Relaxed point defects in ZnMoTeO6 (P21212)

Each is one defect in a periodic cell, named by the atoms that it adds and removes. Nearby atoms may have rearranged, and its site needn't be the most stable one. Unless it was free, the lattice is the bulk crystal's, which may come from another functional.

Zn in place of one Te atom (Mo8O48Te7Zn9, charge -1, atomic moments summing to 0.9 μB), loosely relaxed in r2SCAN+rVV10:
72
Lattice="0 5.2413 -8.812 0 5.2413 8.812 10.0372 5.2413 0" pbc="T T T"
Zn 10.007 10.523 -8.541
O 6.161 8.763 -7.939
O 3.948 6.947 -7.826
O 1.212 6.256 -6.934
O 8.98 9.571 -6.928
Te 5.123 7.857 -6.623
Mo 2.482 5.317 -6.065
Mo 7.643 10.729 -6.141
O 6.926 9.496 -5.19
O 1.664 4.149 -5.089
O 3.313 6.382 -4.999
O 8.316 11.796 -5.004
O 0.766 6.732 -3.791
O 5.846 6.758 -3.786
O 4.369 9.039 -3.78
O 9.269 8.984 -3.727
Mo 0.001 7.863 -2.768
Mo 5.055 7.864 -2.751
Mo 0.001 2.621 -2.687
Te 2.498 5.26 -2.195
Te 7.547 10.447 -2.163
O 3.678 6.96 -1.902
O 1.319 8.814 -1.852
O 1.324 3.561 -1.788
O 8.716 6.925 -1.785
O 6.372 8.752 -1.781
O 8.721 12.154 -1.849
O 3.665 4.368 -0.98
O 6.372 6.118 -0.981
O 1.385 6.188 -0.961
O 3.626 9.594 -0.953
O 6.412 11.375 -0.952
O 8.67 9.549 -0.911
Zn 2.495 7.89 -0.244
Zn 7.544 13.078 -0.245
Zn 2.565 2.717 -0.115
Zn 7.476 7.77 -0.115
Zn 5.02 5.241 0.239
Zn 5.019 10.483 0.238
Zn 0.033 5.203 0.272
O 3.875 6.962 0.873
O 1.118 8.762 0.924
O 8.918 12.205 0.927
O 6.089 8.78 0.983
O 1.373 3.798 1.051
O 8.668 6.689 1.051
Zn 0.002 2.622 1.849
O 3.769 9.575 1.805
O 6.271 11.391 1.807
O 3.918 4.261 1.866
O 1.059 6.155 1.883
O 6.123 6.224 1.864
O 8.827 9.467 1.879
Te -0.001 7.863 2.157
Te 4.916 7.868 2.188
Mo 2.395 4.995 2.67
Mo 7.557 10.405 2.749
O 3.111 6.225 3.622
O 8.377 11.569 3.728
O 1.724 3.926 3.807
O 6.725 9.336 3.809
O 5.667 6.684 5.034
O 4.188 8.966 5.024
O 9.27 8.991 5.021
O 0.767 6.739 5.086
Mo 4.983 7.863 6.06
Te 2.492 5.282 6.647
Te 7.541 10.47 6.617
O 6.359 8.767 6.908
O 3.668 6.975 7.033
O 1.369 6.181 7.899
O 8.651 9.54 7.852

Zn in place of one Mo atom (Mo7O48Te8Zn9, charge -4), loosely relaxed in r2SCAN+rVV10:
72
Lattice="0 5.2413 -8.812 0 5.2413 8.812 10.0372 5.2413 0" pbc="T T T"
O 3.896 6.943 -7.884
O 6.166 8.773 -7.867
O 1.147 6.134 -6.987
O 8.88 9.557 -6.895
Te 5.002 7.89 -6.667
Mo 2.483 5.206 -6.094
Mo 7.532 10.526 -6.087
O 3.248 6.369 -5.108
O 6.716 9.434 -5.06
O 8.28 11.674 -5.056
O 1.758 4.084 -5.022
O 5.79 6.728 -3.891
O 9.22 8.964 -3.837
O 4.287 8.939 -3.653
O 0.98 6.366 -3.381
Mo 10.035 7.861 -2.796
Mo 5.123 7.759 -2.698
Zn -0.001 7.858 -2.722
Te 2.316 5.426 -2.408
Te 2.414 10.313 -2.14
Te 7.619 10.649 -2.14
O 1.233 3.583 -1.865
O 3.631 6.942 -1.897
O 8.802 6.899 -1.864
O 6.392 8.842 -1.91
O 1.302 8.83 -1.583
O 8.731 12.131 -1.582
O 3.826 4.095 -1.111
O 6.211 6.382 -1.108
O 8.632 9.542 -0.926
O 3.631 9.573 -0.87
O 6.402 11.392 -0.871
O 1.594 5.986 -0.724
Zn 2.57 2.695 -0.356
Zn 7.462 7.785 -0.354
Zn 2.454 7.82 -0.239
Zn 7.581 13.144 -0.24
Zn 5.019 5.238 -0.106
Zn 0.049 10.397 0.112
Zn 9.986 10.563 0.111
Zn 5.017 10.483 0.169
O 1.147 3.514 0.932
O 3.868 6.95 0.946
O 8.89 6.97 0.931
O 6.136 8.781 0.927
O 1.146 8.761 1.095
O 8.889 12.206 1.096
O 3.807 4.301 1.765
O 6.231 6.183 1.767
O 3.838 9.546 1.847
O 8.89 9.591 1.825
O 6.197 11.418 1.845
O 1.155 6.167 1.916
Te -0.001 2.62 2.14
Te 5.031 7.833 2.146
Te 10.036 13.104 2.314
Mo 2.503 5.196 2.723
Mo 7.551 10.518 2.716
O 6.786 9.354 3.702
O 1.76 4.045 3.753
O 3.316 6.288 3.75
O 8.277 11.638 3.789
O 4.244 8.993 4.918
O 0.812 6.756 4.977
O 5.746 6.782 5.161
O 9.056 9.355 5.434
Mo 4.911 7.964 6.115
Te 7.718 10.298 6.403
O 3.64 6.879 6.899
O 6.405 8.779 6.912
O 1.401 6.18 7.885
O 8.442 9.735 8.088

Zn in place of one Mo atom (Mo7O48Te8Zn9, charge -3, atomic moments summing to 0.8 μB), loosely relaxed in r2SCAN+rVV10:
72
Lattice="0 5.2413 -8.812 0 5.2413 8.812 10.0372 5.2413 0" pbc="T T T"
Zn 0.027 5.179 -8.677
O 3.889 6.971 -7.899
O 6.123 8.788 -7.916
O 1.149 6.147 -6.971
O 8.865 9.564 -6.91
Te 4.995 7.906 -6.671
Mo 2.486 5.211 -6.082
Mo 7.543 10.54 -6.068
O 3.247 6.378 -5.098
O 6.736 9.422 -5.071
O 1.752 4.087 -5.022
O 8.32 11.658 -5.024
O 5.78 6.71 -3.917
O 9.193 8.93 -3.817
O 4.29 8.937 -3.729
O 1.062 6.267 -3.299
Mo 0.008 2.625 -2.775
Mo 5.101 7.762 -2.761
Zn 0.036 7.817 -2.691
Te 2.353 5.403 -2.206
Te 2.424 10.324 -2.153
Te 7.645 10.616 -2.157
O 1.262 3.652 -1.862
O 3.593 6.943 -1.925
O 8.846 6.865 -1.856
O 6.362 8.773 -1.931
O 1.335 8.848 -1.624
O 8.762 12.073 -1.603
O 3.668 4.305 -1.06
O 6.26 6.292 -1.095
O 8.633 9.502 -0.934
O 3.659 9.578 -0.907
O 6.41 11.391 -0.926
O 1.529 6.076 -0.65
Zn 7.445 7.739 -0.377
Zn 2.552 2.689 -0.347
Zn 2.476 7.87 -0.194
Zn 7.567 13.133 -0.24
Zn 5.049 5.28 -0.006
Zn 5.03 10.502 0.16
Zn 9.952 10.546 0.174
O 1.141 3.527 0.943
O 3.885 6.973 0.935
O 8.878 6.954 0.949
O 6.143 8.793 0.92
O 1.122 8.774 1.079
O 8.88 12.204 1.084
O 3.804 4.325 1.762
O 6.228 6.201 1.802
O 3.827 9.57 1.819
O 8.868 9.577 1.832
O 6.192 11.436 1.817
O 1.131 6.168 1.956
Te 5.033 7.866 2.15
Te 10.028 7.861 2.14
Te 10.019 13.113 2.314
Mo 2.488 5.2 2.743
Mo 7.527 10.519 2.707
O 6.761 9.365 3.707
O 1.766 4.038 3.776
O 3.297 6.301 3.757
O 8.278 11.616 3.783
O 4.233 9.042 4.93
O 0.835 6.777 5.001
O 5.733 6.752 4.976
O 9.034 9.257 5.428
Mo 4.967 7.908 5.99
Te 7.73 10.254 6.388
O 3.712 6.991 6.926
O 6.388 8.733 6.875
O 1.418 6.189 7.881
O 8.485 9.656 8.046

Te in place of one O atom (Mo8O47Te9Zn8, charge +2), loosely relaxed in r2SCAN+rVV10:
72
Lattice="0 5.2413 -8.812 0 5.2413 8.812 10.0372 5.2413 0" pbc="T T T"
Zn 0.031 5.264 -8.606
O 3.898 6.929 -7.84
O 6.155 8.831 -7.759
O 1.264 6.136 -7.105
O 8.77 9.525 -7.095
Te 4.99 7.841 -6.577
Mo 2.572 5.243 -6.151
Mo 7.535 10.392 -6.091
O 3.318 6.321 -5.05
O 6.806 9.295 -5.032
O 8.52 11.513 -5.033
Te 0.187 6.164 -3.934
O 9.282 8.752 -3.909
O 4.248 8.932 -3.802
O 5.832 6.699 -3.585
Mo 0.026 2.464 -2.823
Mo 4.982 7.9 -2.662
Mo 9.672 13.604 -2.414
Te 7.354 5.391 -2.264
Te 2.513 5.188 -2.134
O 1.335 8.681 -2.052
Te 7.525 10.567 -2.137
O 1.3 3.506 -1.945
O 8.636 6.943 -1.882
O 3.709 6.888 -1.754
O 6.303 8.836 -1.803
O 8.461 12.326 -1.633
O 3.626 9.503 -1.036
O 6.249 11.404 -0.982
O 3.622 4.249 -0.93
O 1.425 6.105 -0.884
O 8.579 9.641 -0.869
O 6.43 6.169 -0.83
Zn 2.505 2.55 -0.23
Zn 2.547 7.8 -0.201
Zn 7.561 7.914 -0.2
Zn 7.345 12.913 -0.019
Zn 0.011 5.237 0.201
Zn 4.99 5.226 0.233
Zn 5.003 10.407 0.185
O 1.028 8.7 0.77
O 1.143 3.555 0.852
O 8.969 6.942 0.869
O 3.934 6.91 1.007
O 6.166 8.758 0.966
O 8.891 12.085 1.034
O 3.882 9.538 1.732
O 3.85 4.287 1.843
O 1.239 6.207 1.826
O 8.88 9.513 1.847
O 6.261 11.475 1.772
O 6.281 6.183 1.942
Te 0.035 2.656 2.095
Te 0.055 7.805 2.153
Te 5.034 7.894 2.223
Mo 7.549 10.511 2.713
Mo 2.559 5.257 2.757
O 1.876 9.218 3.586
O 1.75 4.117 3.728
O 6.697 9.427 3.719
O 3.348 6.327 3.829
O 8.283 11.604 3.793
O 0.796 6.558 4.982
O 9.152 9.129 4.987
O 5.899 6.85 5.061
O 4.237 9.007 5.092
Mo 5.04 7.894 6.107
Te 2.603 5.279 6.516
O 3.691 6.897 6.98
O 6.264 8.888 7.061
O 1.375 6.092 7.736
O 8.756 9.596 7.654

Te in place of one O atom (Mo8O47Te9Zn8, charge +4), loosely relaxed in r2SCAN+rVV10:
72
Lattice="0 5.2413 -8.812 0 5.2413 8.812 10.0372 5.2413 0" pbc="T T T"
Zn 0.025 5.346 -8.547
O 6.077 8.854 -7.765
O 3.775 6.912 -7.686
O 8.677 9.566 -7.14
O 1.228 6.17 -6.935
Te 4.964 7.928 -6.507
Mo 2.806 5.524 -6.234
Mo 7.324 10.29 -6.159
O 1.903 4.273 -5.206
O 6.656 9.122 -5.084
O 3.287 6.567 -4.974
O 8.222 11.312 -5.031
Te 0.248 5.3 -4.615
O 4.202 8.957 -3.717
O 5.852 6.664 -3.628
O 9.559 9.092 -3.532
Mo 4.997 7.861 -2.681
Mo 0.178 2.382 -2.574
Te 7.309 5.337 -2.362
Mo 9.669 13.598 -2.268
Te 7.505 10.404 -2.173
Te 2.584 5.208 -2.127
O 1.388 8.606 -2.146
O 8.633 6.971 -1.983
O 8.951 11.976 -1.951
O 1.477 3.482 -1.798
O 3.764 6.935 -1.718
O 6.231 8.833 -1.722
O 6.378 11.411 -0.995
O 3.772 4.281 -0.948
O 6.436 6.144 -0.92
O 3.499 9.595 -0.88
O 8.564 9.558 -0.866
O 1.53 6.056 -0.828
Zn 2.518 7.824 -0.172
Zn 7.518 7.854 -0.16
Zn 2.624 2.738 -0.144
Zn 7.234 12.9 0.029
Zn -0.001 5.247 0.131
Zn 5.095 10.345 0.171
Zn 4.957 5.332 0.251
O 0.949 8.764 0.668
O 9.02 7.017 0.831
O 8.864 12.164 0.849
O 1.156 3.595 0.939
O 3.87 6.975 1.048
O 6.184 8.752 1.02
O 6.147 6.175 1.839
O 1.162 6.262 1.81
O 3.97 9.572 1.819
O 8.87 9.587 1.825
O 6.214 11.504 1.754
O 3.8 4.312 1.877
Te 10.015 13.108 2.037
Te 10.009 7.99 2.136
Te 5.027 7.877 2.273
Mo 2.469 5.301 2.746
Mo 7.512 10.541 2.696
O 1.65 4.174 3.732
O 8.287 11.671 3.712
O 3.256 6.356 3.83
O 6.729 9.472 3.77
O 0.802 6.701 4.974
O 9.191 8.813 4.995
O 5.778 6.687 5.1
O 4.327 8.961 5.128
Mo 5.065 7.821 6.154
Te 2.595 5.268 6.552
O 6.467 8.757 7.012
O 3.695 6.897 7.073
O 1.185 6.175 7.583
O 8.83 9.641 7.592

Te in place of one O atom (Mo8O47Te9Zn8, charge +6), loosely relaxed in r2SCAN+rVV10:
72
Lattice="0 5.2413 -8.812 0 5.2413 8.812 10.0372 5.2413 0" pbc="T T T"
O 6.016 8.705 -8.051
O 3.772 6.922 -7.963
O 9.06 9.677 -7.104
Te 4.991 7.865 -6.704
Mo 7.68 10.495 -6.127
O 6.856 9.306 -5.234
O 1.602 4.183 -5.034
O 3.292 6.345 -4.952
O 8.305 11.614 -5.001
O 5.654 7.049 -3.852
O 0.778 6.707 -3.773
O 9.207 8.999 -3.773
O 4.015 9.243 -3.124
Mo 10.03 13.105 -2.812
Mo 9.965 7.896 -2.716
Mo 5.004 7.844 -2.519
Te 2.476 10.355 -2.34
Te 7.601 10.53 -2.308
Te 2.401 5.237 -2.13
O 1.342 8.784 -1.88
O 8.678 12.197 -1.893
O 1.282 3.535 -1.782
O 3.597 6.918 -1.759
O 8.693 6.921 -1.721
O 6.268 8.892 -1.681
O 6.191 6.25 -1.25
O 6.315 11.547 -1.224
O 1.263 6.147 -0.951
O 3.564 4.38 -0.925
O 8.611 9.66 -0.949
O 3.408 9.786 -0.5
Zn 7.553 13.139 -0.255
Zn 2.514 2.898 -0.162
Zn 7.608 7.975 -0.23
Zn 9.522 5.59 -0.083
Zn 2.479 7.503 -0.086
Zn 5.387 10.35 0.047
Zn 5.079 5.194 0.099
Zn 9.955 10.529 0.264
O 4.031 6.857 0.93
O 1.317 8.733 0.9
O 8.951 12.273 0.922
O 6.222 8.752 0.978
Te 2.322 10.558 0.957
O 1.117 3.595 1.07
O 8.931 7.08 1.078
O 6.373 6.11 1.647
O 6.188 11.403 1.664
O 3.799 4.262 1.847
O 1.234 6.243 1.799
O 8.898 9.608 1.981
O 3.838 9.474 2.091
Te 5.223 7.644 2.157
Te 0.027 7.909 2.178
Te 9.988 8.057 2.341
Mo 2.506 5.251 2.749
Mo 7.452 10.575 2.75
O 8.142 11.764 3.745
O 1.711 4.181 3.836
O 3.295 6.374 3.766
O 6.609 9.549 3.818
Mo 3.241 9.889 3.823
O 9.271 8.934 4.895
O 5.815 6.629 4.953
O 4.221 8.873 5.046
O 0.693 6.729 5.122
Mo 5.113 7.62 6.123
Te 7.4 10.509 6.437
O 6.251 8.857 6.826
O 3.71 6.834 6.93
O 8.458 9.597 7.734
O 1.373 6.047 8.168

Te in place of one O atom (Mo8O47Te9Zn8, charge -2, atomic moments summing to 1.8 μB), loosely relaxed in r2SCAN+rVV10:
72
Lattice="0 5.2413 -8.812 0 5.2413 8.812 10.0372 5.2413 0" pbc="T T T"
Zn 0.03 5.245 -8.641
O 3.945 6.97 -7.884
O 6.205 8.801 -7.731
O 1.25 6.175 -7.138
O 8.845 9.582 -6.988
Te 4.996 7.832 -6.564
Mo 7.38 10.404 -6.182
Mo 2.532 5.23 -6.124
O 3.436 6.328 -5.134
O 6.718 9.341 -5.012
Te 0.442 6.196 -3.939
O 9.29 8.768 -3.831
O 4.226 8.978 -3.768
O 5.803 6.739 -3.734
Mo 0.067 2.464 -2.777
Mo 5.036 7.89 -2.713
Mo 9.758 13.467 -2.507
Te 2.558 5.201 -2.191
Te 7.465 5.285 -2.231
Te 2.526 10.414 -2.243
Te 7.591 10.587 -2.176
O 1.363 3.506 -1.924
O 8.688 6.922 -1.87
O 1.445 8.785 -1.853
O 3.773 6.942 -1.772
O 6.367 8.806 -1.835
O 8.536 12.263 -1.626
O 3.651 9.562 -0.963
O 3.736 4.183 -0.922
O 6.434 6.164 -0.895
O 8.646 9.622 -0.91
O 6.338 11.379 -0.942
O 1.577 6.013 -0.769
Zn 7.538 7.907 -0.253
Zn 2.527 2.599 -0.239
Zn 2.493 7.836 -0.246
Zn 7.438 13.033 -0.105
Zn 4.97 5.238 0.185
Zn 0.017 5.256 0.217
Zn 5.01 10.462 0.195
O 8.954 6.961 0.824
O 1.137 3.543 0.903
O 1.036 8.724 0.858
O 6.137 8.734 0.938
O 3.809 6.954 0.995
O 8.883 12.149 1.045
O 3.875 9.567 1.742
O 3.812 4.266 1.849
O 6.035 6.115 1.758
O 8.839 9.53 1.826
O 6.221 11.429 1.827
O 1.163 6.182 1.891
Te 0.009 2.588 2.112
Te 0.005 7.878 2.216
Te 4.986 7.864 2.183
Mo 2.504 5.225 2.748
Mo 7.541 10.493 2.743
O 8.012 6.474 3.52
O 1.898 9.099 3.554
O 1.724 4.079 3.749
O 6.7 9.39 3.739
O 3.319 6.297 3.796
O 8.274 11.616 3.8
O 0.814 6.586 4.974
O 9.083 9.223 5.049
O 4.275 8.956 5.084
O 5.819 6.748 5.158
Mo 5.016 7.873 6.178
O 3.689 6.891 7.003
O 6.353 8.83 7.068
O 1.35 6.159 7.741
O 8.721 9.611 7.76

Te in place of one O atom (Mo8O47Te9Zn8, charge -4), loosely relaxed in r2SCAN+rVV10:
72
Lattice="0 5.2413 -8.812 0 5.2413 8.812 10.0372 5.2413 0" pbc="T T T"
Zn 0.095 5.224 -8.614
O 4.063 7.059 -8.006
O 6.249 8.813 -7.721
O 1.307 6.234 -7.179
O 8.85 9.611 -7.001
Te 5 7.809 -6.551
Mo 7.363 10.43 -6.204
Mo 2.413 5.261 -5.783
O 3.568 6.464 -5.146
O 6.721 9.37 -5.014
Te 0.476 6.119 -3.951
O 9.285 8.738 -3.808
O 5.883 6.714 -3.69
O 4.265 8.997 -3.726
Mo 0.079 2.436 -2.762
Mo 5.068 7.868 -2.7
Mo 9.743 13.495 -2.671
Te 2.516 10.374 -2.27
Te 7.482 5.279 -2.206
Te 7.623 10.595 -2.197
Te 2.551 5.218 -2.137
O 1.393 3.502 -1.942
O 8.663 6.933 -1.873
O 1.457 8.763 -1.886
O 6.36 8.767 -1.797
O 3.816 6.958 -1.708
O 8.528 12.294 -1.706
O 3.73 4.215 -0.903
O 6.46 6.133 -0.869
O 3.622 9.593 -0.94
O 8.661 9.611 -0.924
O 6.364 11.346 -0.939
O 1.556 6.022 -0.725
Zn 2.514 2.567 -0.227
Zn 2.486 7.874 -0.22
Zn 7.518 7.92 -0.197
Zn 7.42 12.966 -0.101
Zn 4.982 5.238 0.242
Zn 4.96 10.483 0.245
Zn 10.027 10.504 0.264
O 8.965 6.948 0.796
O 0.939 8.66 0.77
O 1.128 3.549 0.874
O 6.076 8.749 0.926
O 3.742 6.978 1.054
O 8.853 12.126 1.052
O 3.81 4.282 1.847
O 6.034 6.123 1.755
O 8.783 9.511 1.782
O 3.84 9.608 1.796
O 6.234 11.441 1.824
O 1.133 6.177 1.936
Te 0.072 2.509 2.092
Te 4.871 8.009 2.218
Te 10.034 13.14 2.23
Mo 7.551 10.482 2.731
Mo 2.523 5.253 2.754
O 8.024 6.502 3.489
O 1.786 8.881 3.474
O 1.769 4.065 3.734
O 6.654 9.392 3.708
O 3.333 6.3 3.832
O 8.316 11.574 3.807
O 9.104 9.082 4.814
O 0.784 6.529 4.991
O 5.835 6.791 5.148
O 4.234 8.995 5.085
Mo 5.003 7.895 6.165
O 3.689 6.911 6.968
O 6.334 8.833 7.09
O 1.339 6.163 7.696
O 8.807 9.628 7.702

Te in place of one O atom (Mo8O47Te9Zn8, charge +3, atomic moments summing to 0.9 μB), loosely relaxed in r2SCAN+rVV10:
72
Lattice="0 5.2413 -8.812 0 5.2413 8.812 10.0372 5.2413 0" pbc="T T T"
Zn 0.015 5.316 -8.564
O 3.813 6.91 -7.691
O 6.1 8.843 -7.748
O 1.274 6.189 -7.11
O 8.745 9.59 -7.056
Te 4.995 7.916 -6.495
Mo 2.77 5.527 -6.295
Mo 7.36 10.325 -6.099
O 1.787 4.345 -5.22
O 3.182 6.596 -5.028
O 6.68 9.148 -5.045
O 8.15 11.409 -5
Te 0.326 5.373 -4.363
O 4.196 8.963 -3.73
O 5.857 6.662 -3.609
O 9.449 9.076 -3.64
Mo 0.227 2.334 -2.658
Mo 4.991 7.882 -2.677
Te 7.338 5.471 -2.388
Mo 9.665 13.604 -2.26
Te 7.505 10.393 -2.179
Te 2.59 5.184 -2.139
O 1.384 8.596 -2.139
O 8.508 7.001 -2.031
O 8.959 11.968 -1.974
O 1.502 3.528 -1.876
O 3.785 6.994 -1.693
O 6.215 8.848 -1.704
O 6.39 11.388 -0.977
O 3.776 4.272 -0.92
O 6.422 6.142 -0.9
O 3.484 9.614 -0.854
O 8.57 9.561 -0.866
O 1.548 6.055 -0.83
Zn 2.63 2.75 -0.152
Zn 2.518 7.803 -0.169
Zn 7.525 7.852 -0.18
Zn 7.25 12.922 -0.016
Zn 0.016 5.235 0.125
Zn 5.094 10.348 0.184
Zn 4.981 5.311 0.259
O 0.971 8.744 0.697
O 8.992 6.988 0.837
O 1.144 3.58 0.907
O 8.865 12.172 0.853
O 6.182 8.747 1.025
O 3.876 6.965 1.062
O 1.162 6.24 1.804
O 8.884 9.547 1.832
O 3.952 9.562 1.849
O 6.225 11.486 1.763
O 3.809 4.289 1.891
O 6.147 6.168 1.853
Te 10.028 7.937 2.118
Te 10.013 13.098 2.057
Te 5.05 7.846 2.286
Mo 2.478 5.289 2.747
Mo 7.517 10.502 2.69
O 1.66 4.165 3.731
O 8.283 11.629 3.714
O 3.268 6.354 3.819
O 6.728 9.429 3.753
O 0.789 6.685 4.852
O 9.201 8.848 5.004
O 5.759 6.673 5.138
O 4.338 8.971 5.146
Mo 5.079 7.838 6.187
Te 2.602 5.283 6.559
O 6.464 8.716 7.049
O 3.685 6.898 7.102
O 1.156 6.14 7.548
O 8.837 9.616 7.621

Te in place of one O atom (Mo8O47Te9Zn8, charge +1, atomic moments summing to 0.8 μB), loosely relaxed in r2SCAN+rVV10:
72
Lattice="0 5.2413 -8.812 0 5.2413 8.812 10.0372 5.2413 0" pbc="T T T"
Zn 0.016 5.252 -8.633
O 3.891 6.93 -7.847
O 6.154 8.805 -7.77
O 1.251 6.157 -7.121
O 8.807 9.542 -7.044
Te 4.985 7.841 -6.583
Mo 2.568 5.226 -6.199
Mo 7.481 10.397 -6.112
O 3.296 6.32 -5.094
O 8.318 11.576 -5.111
O 6.775 9.304 -5.016
Te 0.357 6.173 -3.989
O 9.281 8.784 -3.853
O 4.23 8.956 -3.805
O 5.784 6.729 -3.706
Mo 0.041 2.486 -2.782
Mo 5.003 7.889 -2.718
Mo 9.764 13.426 -2.506
Te 7.451 5.295 -2.197
Te 2.529 5.218 -2.13
Te 7.512 10.539 -2.144
O 1.325 3.536 -1.919
O 8.684 6.924 -1.855
O 1.334 8.774 -1.883
O 3.72 6.912 -1.792
O 6.345 8.824 -1.843
O 8.487 12.308 -1.655
O 3.633 9.53 -1.004
O 3.663 4.257 -0.943
O 6.435 6.16 -0.863
O 8.616 9.627 -0.903
O 6.292 11.382 -0.947
O 1.475 6.097 -0.826
Zn 2.507 2.578 -0.23
Zn 2.53 7.836 -0.205
Zn 7.548 7.897 -0.224
Zn 7.396 12.986 -0.073
Zn 4.998 5.235 0.229
Zn -0.001 5.253 0.217
Zn 5.011 10.419 0.192
O 1.134 3.556 0.869
O 8.95 6.949 0.86
O 1.065 8.736 0.855
O 3.895 6.926 0.987
O 6.163 8.739 0.953
O 8.894 12.129 1.017
O 3.897 9.548 1.725
O 3.827 4.284 1.827
O 8.866 9.531 1.83
O 6.229 11.445 1.814
O 6.178 6.147 1.867
O 1.204 6.195 1.864
Te 0.012 2.643 2.089
Te 0.027 7.839 2.18
Te 5.034 7.855 2.202
Mo 7.538 10.496 2.732
Mo 2.53 5.24 2.755
O 1.884 9.215 3.566
O 1.736 4.093 3.739
O 6.734 9.38 3.742
O 3.33 6.311 3.817
O 8.285 11.597 3.797
O 0.808 6.599 4.997
O 9.172 9.137 5.034
O 5.838 6.801 5.088
O 4.246 9.015 5.083
Mo 5.017 7.893 6.118
Te 2.556 5.249 6.559
O 3.684 6.912 6.983
O 6.297 8.844 7.062
O 8.745 9.578 7.714
O 1.37 6.146 7.76

Te in place of one O atom (Mo8O47Te9Zn8, charge +5, atomic moments summing to 0.8 μB), loosely relaxed in r2SCAN+rVV10:
72
Lattice="0 5.2413 -8.812 0 5.2413 8.812 10.0372 5.2413 0" pbc="T T T"
Zn 10.021 10.587 -8.618
O 3.868 6.838 -7.701
O 6.099 8.828 -7.706
O 1.34 6.32 -7.405
O 8.737 9.572 -7.166
Te 4.992 7.858 -6.472
Mo 2.574 5.464 -6.368
Mo 7.468 10.301 -6.091
O 1.322 4.505 -5.354
O 3.062 6.491 -5.099
O 6.805 9.13 -5.04
O 8.446 11.314 -4.985
Te 0.313 5.616 -4.047
O 4.213 8.896 -3.73
O 5.827 6.607 -3.61
O 9.529 9.25 -3.478
Mo 5.002 7.829 -2.663
Mo 0.211 2.377 -2.616
Te 7.295 5.357 -2.368
Mo 9.674 13.635 -2.253
O 1.381 8.588 -2.157
Te 7.432 10.358 -2.159
O 9.143 11.881 -2.249
Te 2.671 5.15 -2.075
O 8.623 7.021 -2.076
O 1.509 3.473 -1.823
O 3.777 6.939 -1.69
O 6.214 8.826 -1.679
O 6.352 11.449 -1.008
O 3.833 4.225 -0.88
O 6.445 6.156 -0.901
O 3.473 9.606 -0.866
O 1.588 6.035 -0.823
O 8.502 9.601 -0.816
Zn 2.546 7.784 -0.129
Zn 7.468 7.88 -0.111
Zn 2.657 2.754 -0.047
Zn 0.014 5.251 0.088
Zn 7.237 12.876 0.077
Zn 5.04 10.408 0.218
Zn 5.047 5.276 0.317
O 8.996 12.238 0.639
O 8.979 7.021 0.808
O 1.067 8.821 0.754
O 1.138 3.674 0.9
O 3.935 6.905 1.063
O 6.117 8.797 1.082
O 1.209 6.278 1.789
O 6.266 11.479 1.761
O 3.781 4.202 1.901
O 6.251 6.184 1.941
O 3.785 9.488 1.93
O 8.852 9.541 1.858
Te 10.035 13.088 2.003
Te 10.035 7.972 2.075
Te 5.028 7.822 2.329
Mo 2.473 5.262 2.735
Mo 7.477 10.44 2.749
O 1.609 4.19 3.737
O 8.264 11.591 3.718
O 3.288 6.304 3.814
O 6.684 9.4 3.849
O 0.773 6.889 4.8
O 9.233 8.956 5.034
O 5.766 6.681 5.104
O 4.248 8.909 5.162
Mo 5.062 7.804 6.178
Te 2.634 5.264 6.509
O 6.46 8.765 6.999
O 3.674 6.872 7.101
O 1.086 6.122 7.371
O 8.797 9.619 7.647

Te in place of one O atom (Mo8O47Te9Zn8, charge -1, atomic moments summing to 0.9 μB), loosely relaxed in r2SCAN+rVV10:
72
Lattice="0 5.2413 -8.812 0 5.2413 8.812 10.0372 5.2413 0" pbc="T T T"
Zn 0.027 5.247 -8.633
O 3.928 6.958 -7.872
O 6.2 8.807 -7.741
O 1.268 6.162 -7.12
O 8.84 9.571 -7
Te 4.998 7.841 -6.581
Mo 7.383 10.388 -6.181
Mo 2.552 5.227 -6.137
O 3.392 6.306 -5.099
O 6.726 9.325 -5.013
Te 0.439 6.164 -3.896
O 9.308 8.774 -3.838
O 4.231 8.969 -3.773
O 5.81 6.73 -3.72
Mo 0.065 2.466 -2.773
Mo 5.035 7.889 -2.71
Mo 9.768 13.476 -2.573
Te 2.55 5.206 -2.168
Te 7.456 5.294 -2.206
Te 2.528 10.431 -2.229
Te 7.6 10.595 -2.182
O 1.359 3.505 -1.917
O 8.679 6.934 -1.87
O 3.767 6.939 -1.768
O 1.394 8.773 -1.837
O 6.359 8.814 -1.834
O 8.543 12.305 -1.657
O 3.638 9.556 -0.957
O 6.345 11.396 -0.951
O 3.714 4.201 -0.926
O 6.425 6.167 -0.888
O 8.644 9.633 -0.911
O 1.57 6.021 -0.758
Zn 7.544 7.918 -0.256
Zn 2.52 2.596 -0.232
Zn 2.489 7.836 -0.236
Zn 7.443 13.043 -0.121
Zn 0.018 5.254 0.218
Zn 4.954 5.251 0.194
Zn 5.027 10.457 0.176
O 8.958 6.96 0.821
O 1.137 3.54 0.907
O 1.059 8.738 0.886
O 6.138 8.737 0.935
O 3.812 6.957 0.997
O 8.887 12.154 1.027
O 3.873 9.584 1.738
O 3.812 4.271 1.844
O 6.036 6.117 1.769
O 8.843 9.528 1.824
O 6.22 11.432 1.816
O 1.162 6.177 1.897
Te 10.035 7.842 2.109
Te 5.002 7.849 2.18
Te 0 7.869 2.205
Mo 7.532 10.49 2.73
Mo 2.502 5.222 2.754
O 8.039 6.443 3.529
O 1.926 9.151 3.593
O 6.7 9.387 3.731
O 1.727 4.074 3.756
O 3.315 6.295 3.804
O 8.274 11.603 3.791
O 0.812 6.58 4.985
O 9.091 9.141 4.967
O 5.83 6.753 5.143
O 4.279 8.959 5.091
Mo 5.024 7.866 6.169
O 3.688 6.887 6.998
O 6.339 8.837 7.071
O 8.735 9.618 7.744
O 1.354 6.16 7.756
